Relaxed structures: amorphous Ta68Ti22Sc10 oxide

A learned potential made each cell by melting and quenching, and DFT then relaxed it at 0 K.

A cell of the glass, with its volume free (O71Sc3Ta21Ti7), relaxed in r2SCAN+rVV10:
102
Lattice="10.953 0 0 0 10.953 0 0 0 10.953" pbc="T T T"
Ti 0.213 5.109 0.073
O 9.373 10.943 0.112
O 9.912 8.163 0.233
O 6.916 5.477 0.526
Ta 4.174 1.232 0.63
Ta 9.436 1.826 0.828
O 5.217 2.982 0.815
O 1.779 4.402 0.763
O 7.514 8.173 0.856
Ta 1.406 2.55 1.027
O 10.523 3.461 0.955
O 2.971 10.705 0.975
Ta 8.462 6.566 1.053
Ta 8.902 9.566 1.339
O 10.37 5.898 1.688
O 7.362 10.731 1.71
Ta 3.018 8.918 1.756
O 5.018 9.345 1.838
O 1.298 8.159 1.898
O 0.242 1.392 2.096
O 2.913 2.402 2.286
O 5.037 1.024 2.471
O 8.702 1.959 2.556
O 9.356 7.971 2.609
O 3.788 7.399 2.693
O 7.839 5.825 2.761
O 9.739 10.422 2.843
Ta 6.093 10.248 2.992
Ta 0.186 6.967 3.064
Ta 4.599 2.752 3.347
O 4.48 4.708 3.278
O 6.463 3.223 3.441
O 2.717 9.784 3.505
O 1.746 6.014 3.591
O 7.131 8.962 3.823
Ta 9.998 1.472 3.906
Ta 6.612 5.083 3.882
O 10.778 3.201 3.969
Ti 3.558 6.233 3.957
O 0.291 8.558 4.381
Sc 8.986 9.233 4.395
O 10.159 6.257 4.585
O 5.576 6.471 4.686
O 0.581 0.503 4.789
O 5.451 10.846 4.806
O 8.635 0.244 4.989
Ta 1.564 9.927 4.958
O 4.383 2.531 5.122
O 7.806 4.824 5.295
Sc 9.943 4.331 5.351
O 9.23 2.4 5.602
O 3.331 6.87 5.725
Sc 10.838 7.301 6.249
O 8.963 8.335 6.224
O 3.124 10.154 6.157
O 0.634 5.144 6.385
Ta 5.034 10.385 6.54
Ti 4.935 6.769 6.566
O 5.636 8.541 6.568
O 5.395 4.806 6.699
O 1.024 9.03 6.652
Ta 8.308 1.238 6.799
O 6.853 2.606 6.939
O 2.938 3.384 7.089
Ta 4.783 2.935 7.201
Ti 7.292 4.888 7.206
O 7.082 10.531 7.153
O 9.773 0.059 7.387
O 4.777 1.06 7.442
O 7.1 6.709 7.39
O 0.419 2.43 7.458
O 9.076 4.506 7.462
Ta 7.646 8.602 7.644
Ta 1.281 4.061 7.731
Ti 2.169 9.779 7.999
O 1.823 0.585 8.128
O 10.629 6.91 8.14
O 4.264 6.894 8.308
O 9.08 2.073 8.479
O 4.033 9.74 8.478
Ta 10.93 0.922 8.633
O 2.339 5.088 8.948
O 1.95 8.117 8.887
O 8.986 8.672 8.869
O 4.925 3.355 9.032
O 7.151 4.507 9.066
O 6.379 8.758 9.24
O 0.419 9.95 9.23
Ti 8.987 3.924 9.282
O 10.943 4.188 9.335
Ta 10.874 8.11 9.517
Ta 3.036 6.635 9.697
Ti 4.975 9.406 10.01
O 0.185 1.653 10.426
O 5.277 0.243 10.455
Ta 5.716 4.344 10.549
O 9.254 5.565 10.462
O 1.065 6.712 10.55
O 2.752 2.042 10.653
O 4.335 5.569 10.708
O 8.263 2.844 10.751
O 3.659 8.226 10.891

A cell of the glass, with its volume free (O71Sc3Ta21Ti7), relaxed in r2SCAN+rVV10:
102
Lattice="11.1942 0 0 0 11.1942 0 0 0 11.1942" pbc="T T T"
O 6.765 5.236 0.148
O 0.051 1.9 0.25
Sc 3.046 6.721 0.184
O 6.829 8.864 0.197
O 9.916 10.683 0.304
Sc 6.956 2.014 0.766
O 4.648 9.933 0.781
O 2.861 1.371 0.945
O 4.769 6.962 1.203
Ti 9.816 2.697 1.322
Ta 2.787 10.544 1.361
O 5.196 2.517 1.465
O 9.082 6.17 1.65
O 2.394 8.608 1.595
Ta 5.754 8.343 1.719
O 8.099 3.482 1.843
Ti 7.444 5.246 1.76
O 11.015 3.942 1.99
O 1.019 10.906 2.042
O 2.102 6.066 2.103
O 10.818 8.637 2.078
Ti 10.452 10.571 2.063
O 9.448 1.201 2.227
O 7.173 7.355 2.52
O 6.952 0.709 2.577
Ta 3.914 2.016 2.648
Ta 9.143 7.754 2.703
O 8.565 9.672 2.687
O 2.451 3.28 2.834
O 3.68 0.156 2.926
Ta 1.2 4.664 2.985
O 6.016 4.902 2.983
Ta 1.348 7.886 3.041
O 11.16 6.526 3.358
O 4.858 8.734 3.386
Ti 8.198 0.208 3.662
O 10.28 10.978 3.983
O 4.784 2.665 4.199
O 9.45 4.408 4.251
O 1.089 9.226 4.273
O 2.673 7.28 4.372
O 9.138 7.35 4.499
Ta 5.264 4.492 4.63
O 0.799 4.782 4.847
O 8.353 1.789 4.992
Ta 4.433 7.845 5.017
O 3.521 4.9 5.103
Ti 10.281 5.984 5.076
O 5.643 6.491 5.118
Ti 0.15 10.494 5.372
O 7.769 10.67 5.47
Ta 8.495 3.591 5.592
O 1.742 0.364 5.681
O 6.658 3.988 5.813
O 5.115 9.341 5.927
Sc 2.087 5.829 6.136
O 10.344 9.159 6.224
O 8.797 5.517 6.386
O 0.112 6.726 6.384
O 10.397 0.523 6.509
Ti 8.76 0.869 6.819
O 3.454 7.427 6.83
O 7.424 8.081 6.839
Ta 6.644 9.928 6.89
O 9.542 2.967 7.029
O 5.953 0.484 7.207
Ta 2.422 0.38 7.417
O 1.311 9.64 7.527
O 3.728 1.7 7.596
O 2.095 4.854 7.814
Ta 7.897 6.537 7.758
Ta 10.921 8.314 7.785
O 3.618 10.213 8.003
O 8.262 10.576 7.988
O 7.543 2.092 8.107
O 5.216 3.796 8.12
Ta 2.837 8.487 8.293
Ta 5.532 1.926 8.471
O 9.434 7.21 8.528
O 1.248 7.429 8.579
O 6.225 6.415 8.711
O 6.03 9.382 8.741
O 1.283 1.039 8.763
O 8 4.693 8.844
O 9.817 1.209 8.978
Ta 9.023 3.143 9.037
O 10.761 3.974 9.24
O 10.374 9.514 9.178
Ta 1.363 4.536 9.456
Ta 5.724 4.825 9.694
O 4.943 0.642 9.846
Ta 9.215 10.865 9.758
O 3.514 8.122 9.97
O 6.15 2.883 10.187
O 2.331 3.089 10.164
O 4.06 5.286 10.313
Ta 5.839 10.207 10.367
O 7.405 0.13 10.576
Ta 1.605 1.39 10.636
O 1.356 5.852 10.71
O 2.129 10.685 10.76
O 8.788 2.639 10.873

A cell of the glass, with its volume free (O69Sc3Ta21Ti6), relaxed in r2SCAN+rVV10:
99
Lattice="10.8144 0 0 0 10.8144 0 0 0 10.8144" pbc="T T T"
O 5.3 3.374 0.051
O 0.606 5.227 0.224
Ta 3.155 9.56 0.172
Ta 3.473 3.717 0.324
O 8.162 6.981 0.337
O 7.599 9.366 0.376
Ta 6.384 7.747 0.545
O 4.371 8.031 0.585
O 10.269 8.763 0.942
O 2 7.975 1.032
O 6.552 0.935 1.073
O 3.216 2.015 1.116
O 10.185 2.824 1.07
O 7.604 4.309 1.425
Ta 3.297 6.575 1.589
O 9.13 0.405 1.988
O 5.397 6.33 1.956
O 1.091 0.51 2.073
O 3.053 4.608 2.058
O 3.339 10.229 2.099
Ta 7.405 10.467 2.058
Ta 0.405 7.938 2.327
O 6.382 8.659 2.329
Ta 10.533 1.608 2.47
O 1.426 6.309 2.608
Ti 2.769 1.335 2.746
O 1.414 2.67 3.149
Ta 8.247 4.563 3.138
O 3.699 7.635 3.198
O 10.122 4.455 3.398
Ti 1.318 4.558 3.387
O 9.752 7.45 3.412
O 1.182 9.15 3.427
O 4.309 2.394 3.5
O 6.445 0.551 3.613
O 7.411 6.111 3.707
Ta 5.638 7.215 3.814
O 7.391 3.128 3.909
Ta 3.056 9.403 4.027
O 8.136 9.691 4.015
O 9.924 1.599 4.297
Ti 5.763 2.16 4.386
O 2.864 0.398 4.506
O 4.986 9.161 4.553
O 2.103 4.904 4.837
O 4.889 6.013 4.943
Ti 8.818 7.948 4.917
O 6.951 7.959 5.2
Ta 6.634 10.059 5.226
O 2.457 8.529 5.554
O 5.264 0.809 5.722
O 5.577 3.451 5.913
Ta 9.43 2.009 6.037
O 7.883 0.678 6.112
Sc 3.725 4.786 6.15
O 9.607 6.745 6.151
O 9.494 9.191 6.202
O 2.958 2.882 6.414
O 0.185 2.944 6.488
O 8.327 3.489 6.452
Ta 3.775 1.187 6.94
O 6.672 9.575 7.081
Ta 6.719 4.132 7.291
O 4.316 7.475 7.31
O 9.871 0.763 7.443
O 7.284 5.996 7.413
O 1.271 7.094 7.423
O 3.552 10.178 7.396
Ta 10.306 7.892 7.479
Ta 2.67 8.522 7.491
O 2.485 4.945 7.729
O 1.896 1.244 7.834
Ta 1.528 3.277 7.847
O 0.825 9.519 7.777
O 5.047 5.06 7.884
Ta 8.259 10.386 7.888
Ta 5.801 6.847 8.27
O 4.67 1.776 8.369
O 8.577 8.45 8.442
O 0.244 4.625 8.581
Ta 0.487 0.31 8.948
O 6.845 3.268 8.935
O 7.302 0.586 9.027
O 0.115 2.221 9.326
Sc 1.531 6.142 9.337
O 10.518 7.331 9.395
O 2.706 8.282 9.4
O 6.063 8.264 9.495
O 9.691 10.27 9.535
O 2.413 3.284 9.689
O 8.691 4.559 9.938
Sc 5.773 1.306 10.051
O 6.05 5.951 10.116
Ta 10.382 3.91 10.277
O 1.626 10.576 10.324
O 4.489 10.579 10.31
Ti 9.185 8.335 10.368
Ti 6.935 4.413 10.526
O 3.273 5.689 10.62

A cell of the glass, with its volume free (O71Sc3Ta21Ti7), relaxed in r2SCAN+rVV10:
102
Lattice="10.8734 0 0 0 10.8734 0 0 0 10.8734" pbc="T T T"
O 1.291 0.657 0.247
O 1.291 3.373 0.221
O 6.776 7.416 0.244
Sc 10.208 0.652 0.489
O 6.105 2.565 0.463
Ta 2.233 5.165 0.495
O 3.241 6.817 0.584
Ta 4.897 7.62 0.738
O 9.332 7.067 0.834
O 7.183 4.922 0.874
Ta 2.803 10.474 1.062
O 4.335 9.296 1.204
O 5.631 0.426 1.393
O 0.973 6.305 1.597
O 9.867 9.828 1.565
Ta 0.15 7.982 1.68
O 1.641 9.109 1.794
O 8.111 2.684 1.894
Ta 7.757 6.435 1.889
Sc 1.777 2.521 2.047
O 2.799 4.312 1.992
O 10.658 1.934 2.089
O 9.327 4.994 2.246
O 5.567 6.669 2.3
O 2.779 0.806 2.448
Ta 6.425 1.812 2.367
O 7.689 8.334 2.496
O 4.751 2.72 2.791
Ta 9.674 3.331 2.941
O 7.624 0.333 2.975
Ta 8.73 9.752 3.16
O 0.681 3.829 3.417
O 10.199 8.052 3.417
O 7.803 5.999 3.828
O 4.138 8.912 3.817
Sc 4.539 6.909 4.043
O 10.157 10.781 4.26
O 6.599 2.3 4.376
O 2.731 6.227 4.524
Ta 4.952 3.216 4.615
O 5.401 5.016 4.647
O 9.323 2.886 4.753
O 2.954 3.417 4.798
Ta 1.393 4.989 4.787
O 8.316 9.084 4.981
O 10.758 6.058 5.071
O 1.903 10.159 5.121
O 5.996 7.448 5.308
Ti 9.772 7.609 5.302
Ta 3.737 9.93 5.257
O 4.107 1.087 5.404
Ti 7.103 5.908 5.441
Ta 0.18 10.75 5.868
O 1.099 1.574 6.006
O 5.742 10.239 6.02
O 10.708 8.832 6.162
O 7.526 4.282 6.326
O 8.33 6.999 6.322
Ti 6.994 8.843 6.285
Ta 8.58 2.766 6.495
O 1.289 4.178 6.468
Ta 2.545 2.632 6.572
O 3.713 8.619 6.604
O 4.767 3.027 6.656
O 9.55 0.774 6.922
O 7.159 1.585 7.08
Ta 5.27 1.044 7.178
O 4.706 5.677 7.626
O 3.216 1.004 7.694
O 6.157 7.934 7.71
O 9.736 3.325 7.836
O 7.858 9.608 7.825
Ti 4.332 7.432 7.928
O 1.135 10.238 7.871
O 2.887 3.558 8.23
O 10.73 7.272 8.202
Ti 8.543 0.294 8.485
O 2.556 7.307 8.529
O 5.421 10.665 8.575
Ta 4.666 4.085 8.722
Ta 1.205 8.526 8.789
O 0.949 1.968 8.859
O 5.173 2.162 8.9
Ti 2.099 0.541 9.168
O 6.65 4.183 9.188
O 8.319 7.428 9.195
Ti 6.842 8.507 9.408
Ta 0.027 3.523 9.521
O 9.801 10.681 9.577
O 7.592 1.552 9.691
O 4.894 7.984 9.669
O 0.752 5.347 9.818
Ta 9.853 6.651 9.783
O 9.199 4.83 9.871
O 2.308 9.617 9.978
Ta 5.753 0.786 10.325
O 3.893 4.672 10.292
O 6.942 10.066 10.374
O 3.726 0.703 10.466
O 0.274 8.091 10.486
O 9.637 2.593 10.585
Ta 7.709 3.512 10.551

A cell of the glass, with its volume free (O71Sc3Ta21Ti7), relaxed in r2SCAN+rVV10:
102
Lattice="10.8944 0 0 0 10.8944 0 0 0 10.8944" pbc="T T T"
O 10.171 9.17 0.099
Ta 4.788 6.712 0.181
O 0.189 0.761 0.323
Ti 2.162 5.003 0.323
O 9.429 6.647 0.581
O 8.061 0.244 0.755
O 6.661 4.134 0.793
Ta 1.824 1.479 0.939
O 3.991 5.105 1.01
O 6.429 6.798 1.112
Ta 0.19 7.767 1.115
O 1.044 6.034 1.21
O 1.813 8.673 1.195
O 1.709 3.505 1.296
Ta 7.904 5.591 1.469
Ta 3.565 9.438 1.466
O 5.232 10.656 1.696
O 3.705 2.09 1.865
Ta 5.009 3.521 1.854
O 4.012 7.562 1.982
O 8.919 4.072 2.136
O 2.297 0.028 2.301
Ta 7.046 0.108 2.459
O 6.143 2.126 2.613
O 0.656 1.842 2.668
O 10.261 7.909 2.703
O 7.713 9.282 2.818
O 6.503 4.618 2.995
O 8.175 6.6 3.169
O 8.322 1.319 3.283
Ti 7.856 3.1 3.255
Sc 4.164 0.692 3.435
O 3.83 4.18 3.38
O 3.854 9.507 3.398
Sc 1.697 3.47 3.461
Ta 0.714 0.241 3.849
O 1.871 7.607 3.82
O 10.147 10.051 3.775
Ta 3.786 7.66 4.031
Ta 8.837 8.316 4.085
O 0.648 5.035 4.233
O 5.276 6.454 4.158
O 6.026 10.833 4.176
O 2.536 1.773 4.334
Ti 7.008 5.739 4.679
O 7.925 3.899 4.905
O 1.749 10.045 5.011
Ti 4.263 4.796 5.099
Ta 0.959 6.585 5.194
O 0.065 1.353 5.262
O 3.075 6.198 5.265
O 10.274 7.616 5.261
O 4.936 2.805 5.392
O 7.783 7.172 5.468
O 7.889 9.588 5.51
O 4.009 0.284 5.555
O 4.225 8.651 5.683
O 2.565 3.838 5.764
Ti 3.442 2.046 5.951
O 5.89 4.973 6.012
Ta 5.847 10.332 6.084
Sc 6.807 3.035 6.525
Ta 2.731 9.649 6.636
O 6.48 0.986 6.708
O 1.716 7.951 6.707
O 8.891 2.065 6.908
O 9.943 10.051 6.973
Ta 10.696 0.847 7.058
O 0.828 5.684 7.065
O 1.596 0.229 7.352
Ta 8.343 8.933 7.362
O 6.492 9.09 7.511
O 0.344 2.853 7.617
Ta 1.84 4.063 7.64
O 4.318 10.327 7.629
O 3.112 2.53 7.763
O 3.209 5.638 7.809
O 7.785 4.175 7.977
O 8.83 7.218 8.068
O 5.572 3.072 8.298
Ta 9.246 2.984 8.524
Ta 2.064 6.952 8.475
O 2.812 8.764 8.608
O 10.007 1.123 8.975
O 8.491 9.85 9.048
O 10.156 4.596 9.135
Ti 4.233 2.114 9.349
O 1.739 4.54 9.491
Ta 9.526 6.269 9.522
Ti 4.13 9.962 9.498
O 5.111 0.595 9.644
O 0.394 7.103 9.595
Ta 6.561 4.022 9.685
O 5.496 5.695 9.66
O 8.036 2.643 9.943
O 2.581 2.077 10.199
O 2.956 6.71 10.24
O 7.934 5.432 10.254
Ta 9.447 10.787 10.463
O 4.982 3.094 10.698
O 4.735 8.682 10.71
O 2.972 10.58 10.806

A cell of the glass, with its volume free (O71Sc3Ta21Ti7), relaxed in r2SCAN+rVV10:
102
Lattice="10.7913 0 0 0 10.7913 0 0 0 10.7913" pbc="T T T"
O 9.464 1.755 0.274
O 5.925 7.508 0.791
O 1.406 0.115 0.941
O 4.637 0.485 0.984
O 3.148 8.123 0.994
O 1.804 4.948 1.243
O 9.691 5 1.364
O 10.607 8.31 1.352
Ta 3.22 6.203 1.541
O 7.955 0.312 1.565
O 4.2 4.371 1.647
O 7.097 5.511 1.567
Ta 2.574 3.244 1.664
Ta 1.626 9.239 1.652
O 0.802 2.352 1.933
O 8.222 7.97 2.357
Ti 6.591 7.26 2.516
O 5.861 2.12 2.722
O 1.89 6.868 2.849
O 3.156 9.93 2.781
O 3.32 2.014 2.89
O 7.95 3.294 2.9
Sc 5.871 4.155 2.927
Ta 4.434 0.477 2.979
Ta 8.808 4.966 3.023
Ta 7.56 1.283 3.101
O 4.522 6.383 3.127
O 6.238 10.514 3.196
O 0.575 9.506 3.29
Ta 9.866 8.346 3.354
O 9.582 1.394 3.548
O 10.157 6.468 3.646
O 2.106 4.032 3.694
O 10.486 4.085 3.714
Ta 0.375 2.225 3.815
O 7.177 5.883 3.836
O 5.858 8.218 4.01
Ta 1.178 5.566 4.219
O 1.443 0.87 4.69
O 8.681 9.045 4.658
O 5.961 3.872 4.895
Ta 4.386 7.351 4.934
O 4.653 0.563 4.997
O 7.547 0.812 5.009
O 8.681 4.634 5.201
O 3.162 8.836 5.19
Sc 6.408 9.866 5.162
O 2.589 6.459 5.283
O 0.103 8.089 5.485
O 0.296 2.675 5.862
Ta 6.882 5.181 5.865
O 0.512 5.312 6.035
O 5.213 6.147 6.066
O 8.073 6.851 6.331
Ta 1.757 8.4 6.34
O 10.144 0.232 6.48
Ti 1.151 0.98 6.467
Ti 9.846 3.951 6.465
Ti 9.106 8.223 6.483
O 5.307 8.624 6.465
Ta 8.411 0.735 6.819
Ti 4.698 1.281 6.756
O 8.658 2.579 6.779
O 2.842 1.856 6.857
O 6.142 0.19 7.144
O 7.843 9.456 7.054
O 1.701 10.07 7.081
O 5.336 2.773 7.531
O 7.095 4.518 7.584
O 2.165 7.373 7.909
Sc 1.165 5.551 8.029
O 10.086 8.203 8.143
O 10.071 4.648 8.154
Ta 5.97 9.107 8.22
O 2.528 4.178 8.298
O 4.082 0.735 8.67
O 8.443 0.849 8.656
O 1.163 1.53 8.756
Ta 2.928 2.455 8.79
O 6.74 7.54 8.887
O 4.29 8.776 9.042
Ta 6.334 3.574 9.123
O 6.419 10.343 9.727
O 5.622 5.193 9.776
O 0.395 6.317 9.824
Ti 2.911 7.841 9.761
O 4.599 2.86 9.889
O 7.977 4.447 9.999
Ta 10.185 8.319 10.051
O 10.318 10.5 10.058
Ti 5.227 0.973 10.203
O 6.844 1.998 10.215
Ta 9.901 4.892 10.242
O 0.237 3.439 10.276
O 8.874 6.747 10.341
O 1.36 8.753 10.263
Ta 8.364 0.225 10.448
O 3.324 6.21 10.357
Ta 6.971 6.368 10.447
O 8.473 9.104 10.475
Ta 0.457 1.44 10.622
O 2.431 2.299 10.772
